Relaxed point defects in Mo2SiGe3 (P4mm)

Each is one defect in a periodic cell, named by the atoms that it adds and removes. Nearby atoms may have rearranged, and its site needn't be the most stable one. Unless it was free, the lattice is the bulk crystal's, which may come from another functional.

One interstitial H atom (Ge24HMo16Si8), relaxed in r2SCAN with the lattice free:
49
Lattice="-6.5949 -6.5907 0 -6.5949 6.5907 0 0 6.5907 -8.1058" pbc="T T T"
Mo -6.606 3.278 -8.099
Mo -6.611 6.573 -8.099
Mo -3.311 6.571 -8.101
Mo -0.011 6.573 -8.099
Mo -6.611 9.869 -8.099
Mo -3.311 9.871 -8.101
H -9.906 8.221 -7.26
Si -8.268 1.63 -6.824
Si -5.104 1.63 -6.783
Si -11.554 4.923 -6.827
Si -8.258 4.923 -6.827
Si -4.959 4.928 -6.827
Si -1.663 4.928 -6.827
Si -8.113 8.221 -6.783
Si -4.949 8.221 -6.824
Ge -9.906 3.278 -5.452
Ge -3.311 6.573 -5.452
Ge -6.625 -0.039 -5.441
Ge -6.625 3.299 -5.441
Ge -3.311 3.302 -5.442
Ge -9.906 6.55 -5.442
Ge -6.592 6.552 -5.441
Ge -6.592 9.89 -5.441
Mo -8.258 1.63 -4.118
Mo -4.963 1.63 -4.133
Mo -11.554 4.926 -4.116
Mo -8.258 4.926 -4.116
Mo -4.959 4.925 -4.116
Mo -1.663 4.925 -4.116
Mo -8.254 8.221 -4.133
Mo -4.959 8.221 -4.118
Ge -6.613 -3.315 -2.793
Ge -9.906 -0.016 -2.798
Ge -6.604 -0.016 -2.793
Ge -3.311 -0.012 -2.795
Ge -9.906 3.276 -2.798
Ge -6.604 3.276 -2.793
Ge -3.311 3.272 -2.795
Ge -6.613 6.575 -2.793
Ge -8.258 -1.664 -1.33
Ge -4.959 -1.666 -1.33
Ge -11.568 1.63 -1.343
Ge -8.244 1.63 -1.343
Ge -4.958 1.63 -1.324
Ge -1.664 1.63 -1.324
Ge -8.258 4.925 -1.33
Ge -4.959 4.926 -1.33
Mo -3.311 -3.305 0
Mo -9.906 -0.025 0
